Relaxed structures from a DFT study of CCC adsorbed on Ir(211)

They can include metastable forms and reference structures, such as a clean host or a free molecule. Learned potentials proposed many of the starting structures, and made any amorphous part.

A slab (C3Ir72), relaxed in rev-vdW-DF2 with the first 36 atoms held:
75
Lattice="10.5678 0 0 -2.1136 10.3543 0 0 0 22.5" pbc="T T F"
Ir 9.511 0.863 6
Ir 7.397 2.589 6
Ir 5.284 4.314 6
Ir 3.17 6.04 6
Ir 1.057 7.766 6
Ir -1.057 9.492 6
Ir 3.523 0 6.788
Ir 1.409 1.726 6.788
Ir -0.705 3.451 6.788
Ir 7.75 5.177 6.788
Ir 5.636 6.903 6.788
Ir 3.523 8.629 6.788
Ir 5.988 0.863 7.575
Ir 3.875 2.589 7.575
Ir 1.761 4.314 7.575
Ir -0.352 6.04 7.575
Ir 8.102 7.766 7.575
Ir 5.988 9.492 7.575
Ir 0 0 8.363
Ir 8.454 1.726 8.363
Ir 6.341 3.451 8.363
Ir 4.227 5.177 8.363
Ir 2.114 6.903 8.363
Ir 0 8.629 8.363
Ir 2.466 0.863 9.151
Ir 0.352 2.589 9.151
Ir 8.806 4.314 9.151
Ir 6.693 6.04 9.151
Ir 4.579 7.766 9.151
Ir 2.466 9.492 9.151
Ir 7.045 0 9.938
Ir 4.932 1.726 9.938
Ir 2.818 3.451 9.938
Ir 0.705 5.177 9.938
Ir -1.409 6.903 9.938
Ir 7.045 8.629 9.938
Ir 9.506 0.85 10.711
Ir 7.39 2.576 10.713
Ir 5.275 4.287 10.704
Ir 3.162 6.016 10.691
Ir 1.039 7.748 10.709
Ir -1.071 9.478 10.704
Ir 1.396 1.707 11.466
Ir 9.845 3.426 11.459
Ir 7.732 5.149 11.463
Ir 5.603 6.885 11.479
Ir 3.509 8.615 11.459
Ir 1.401 10.321 11.485
Ir 8.099 7.785 12.25
Ir 5.989 9.515 12.241
Ir 5.994 0.861 12.256
Ir 3.866 2.6 12.284
Ir 1.761 4.311 12.258
Ir -0.363 6.034 12.259
Ir 2.107 6.895 13.02
Ir 6.339 3.432 13.135
Ir 4.279 5.15 13.061
Ir -0.041 8.627 13.098
Ir 0.005 0.013 13.169
Ir 8.465 1.732 13.174
Ir 2.453 0.831 13.778
Ir 0.346 2.564 13.775
Ir 8.797 4.305 13.778
Ir 6.694 6.034 13.783
Ir 4.626 7.756 13.88
Ir 2.426 9.472 13.944
Ir 4.866 1.654 14.509
Ir 9.08 6.853 14.5
Ir 7.01 8.571 14.499
Ir 4.919 10.349 14.515
Ir 2.854 3.422 14.603
Ir 0.596 5.222 14.606
C 2.834 7.68 14.851
C 2.263 6.453 15.255
C 2.503 5.115 15.42

A slab (C3Ir72), relaxed in rev-vdW-DF2 with the first 36 atoms held:
75
Lattice="10.5678 0 0 -2.1136 10.3543 0 0 0 22.5" pbc="T T F"
Ir 9.511 0.863 6
Ir 7.397 2.589 6
Ir 5.284 4.314 6
Ir 3.17 6.04 6
Ir 1.057 7.766 6
Ir -1.057 9.492 6
Ir 3.523 0 6.788
Ir 1.409 1.726 6.788
Ir -0.705 3.451 6.788
Ir 7.75 5.177 6.788
Ir 5.636 6.903 6.788
Ir 3.523 8.629 6.788
Ir 5.988 0.863 7.575
Ir 3.875 2.589 7.575
Ir 1.761 4.314 7.575
Ir -0.352 6.04 7.575
Ir 8.102 7.766 7.575
Ir 5.988 9.492 7.575
Ir 0 0 8.363
Ir 8.454 1.726 8.363
Ir 6.341 3.451 8.363
Ir 4.227 5.177 8.363
Ir 2.114 6.903 8.363
Ir 0 8.629 8.363
Ir 2.466 0.863 9.151
Ir 0.352 2.589 9.151
Ir 8.806 4.314 9.151
Ir 6.693 6.04 9.151
Ir 4.579 7.766 9.151
Ir 2.466 9.492 9.151
Ir 7.045 0 9.938
Ir 4.932 1.726 9.938
Ir 2.818 3.451 9.938
Ir 0.705 5.177 9.938
Ir -1.409 6.903 9.938
Ir 7.045 8.629 9.938
Ir 9.494 0.854 10.702
Ir 7.379 2.578 10.703
Ir 5.278 4.303 10.708
Ir 3.164 6.032 10.712
Ir 1.045 7.741 10.711
Ir -1.062 9.466 10.688
Ir 1.399 1.712 11.449
Ir 9.855 3.423 11.486
Ir 7.73 5.156 11.469
Ir 5.618 6.876 11.461
Ir 3.505 8.603 11.462
Ir 1.366 10.321 11.496
Ir 3.879 2.616 12.243
Ir 8.099 7.757 12.236
Ir 5.974 9.491 12.247
Ir 5.986 0.877 12.252
Ir 1.77 4.314 12.252
Ir -0.346 6.035 12.255
Ir 10.549 0.011 12.999
Ir 8.412 1.717 13.092
Ir 2.109 6.903 13.142
Ir 6.337 3.466 13.152
Ir 4.23 5.193 13.159
Ir 0.037 8.642 13.276
Ir 8.78 4.263 13.783
Ir 6.692 6.029 13.795
Ir 4.582 7.762 13.788
Ir 2.493 9.487 13.797
Ir 2.519 0.895 13.883
Ir 0.305 2.583 13.939
Ir 4.91 1.676 14.504
Ir 2.806 3.464 14.514
Ir 0.631 5.099 14.503
Ir 4.877 10.303 14.502
Ir 9.141 6.79 14.568
Ir 6.999 8.652 14.557
C 0.708 0.816 14.832
C -1.196 8.684 14.921
C -1.941 9.868 15.159
